Relaxed crystal structures

Cu2Cd2O5 (R-3m), relaxed in r2SCAN:
{"group": "R-3m", "cell": {"a": 3.419, "c": 31.692}, "sites": [["Cu", "6c", 0, 0, 0.2001], ["Cd", "6c", 0, 0, 0.3756], ["O", "3a", 0, 0, 0], ["O", "6c", 0, 0, 0.1404], ["O", "6c", 0, 0, 0.2565]]}

Cu2Cd2O5 (Pna21), relaxed in r2SCAN:
{"group": "Pna2_1", "cell": {"a": 10.344, "b": 3.411, "c": 12.448}, "sites": [["Cd", "4a", 0.2056, 0.1588, 0], ["Cd", "4a", 0.0435, 0.1566, 0.344], ["Cu", "4a", 0.9879, 0.6399, 0.1218], ["Cu", "4a", 0.2619, 0.631, 0.2189], ["O", "4a", 0.1876, 0.6651, 0.3506], ["O", "4a", 0.3337, 0.6395, 0.0832], ["O", "4a", 0.1242, 0.3456, 0.1701], ["O", "4a", 0.4169, 0.847, 0.2577], ["O", "4a", 0.4394, 0.1667, 0.489]]}

Cu2Cd2O5 (C2/c), relaxed in r2SCAN:
{"group": "C2/c", "cell": {"a": 13.13, "b": 3.422, "c": 10.064, "beta": 89.94}, "sites": [["Cd", "8f", 0.1622, 0.8782, 0.1608], ["Cu", "8f", 0.0467, 0.3627, 0.3866], ["O", "4e", 0, 0.0594, 0.25], ["O", "8f", 0.1721, 0.3772, 0.3138], ["O", "8f", 0.0831, 0.6164, 0.5399]]}

Cu2Cd2O5 (Fdd2), relaxed in r2SCAN:
{"group": "Fdd2", "cell": {"a": 24.767, "b": 10.214, "c": 3.259}, "sites": [["Cd", "16b", 0.0895, 0.9162, -0.23], ["Cu", "16b", 0.0228, 0.1406, 0.2505], ["O", "8a", 0, 0, -0.0707], ["O", "16b", 0.0901, 0.0673, 0.3058], ["O", "16b", 0.0408, 0.2719, 0.6316]]}

Cu2Cd2O5 (I41/amd), relaxed in r2SCAN:
{"group": "I4_1/amd", "origin": 2, "cell": {"a": 6.866, "c": 9.621}, "sites": [["Cu", "8c", 0, 0, 0], ["Cd", "8d", 0, 0, 0.5], ["O", "4b", 0, 0.25, 0.375], ["O", "16g", 0.1966, 0.4466, 0.875]]}

Cu2Cd2O5 (P2/c), relaxed in r2SCAN:
{"group": "P2/c", "cell": {"a": 13.466, "b": 3.412, "c": 10.348, "beta": 112.45}, "sites": [["Cd", "4g", 0.1732, 0.9054, 0.2552], ["Cd", "4g", 0.6708, 0.4129, 0.916], ["Cu", "4g", 0.0483, 0.3842, 0.4109], ["Cu", "4g", 0.5488, 0.888, 0.6372], ["O", "2e", 0, 0.0938, 0.25], ["O", "2f", 0.5, 0.4008, 0.25], ["O", "4g", 0.1804, 0.4142, 0.4027], ["O", "4g", 0.0874, 0.6008, 0.5853], ["O", "4g", 0.6811, 0.9206, 0.7762], ["O", "4g", 0.5871, 0.1064, 0.5019]]}

Ca2Cu2O5 (Pna21), relaxed in r2SCAN:
{"group": "Pna2_1", "cell": {"a": 10.39, "b": 3.522, "c": 12.642}, "sites": [["Ca", "4a", 0.2044, 0.1749, 0], ["Ca", "4a", 0.0465, 0.1789, 0.3339], ["Cu", "4a", 0.9881, 0.644, 0.1172], ["Cu", "4a", 0.2628, 0.6389, 0.2133], ["O", "4a", 0.1924, 0.6755, 0.3436], ["O", "4a", 0.3329, 0.6567, 0.0783], ["O", "4a", 0.1245, 0.3665, 0.166], ["O", "4a", 0.4186, 0.8344, 0.2518], ["O", "4a", 0.4416, 0.1747, 0.4863]]}

Ca2Cu2O5 (C2/c), relaxed in r2SCAN:
{"group": "C2/c", "cell": {"a": 13.271, "b": 3.553, "c": 10.018, "beta": 89.91}, "sites": [["Ca", "8f", 0.1591, 0.8908, 0.164], ["Cu", "8f", 0.0461, 0.3662, 0.3868], ["O", "4e", 0, 0.0706, 0.25], ["O", "8f", 0.1714, 0.3863, 0.3174], ["O", "8f", 0.0817, 0.6127, 0.5396]]}
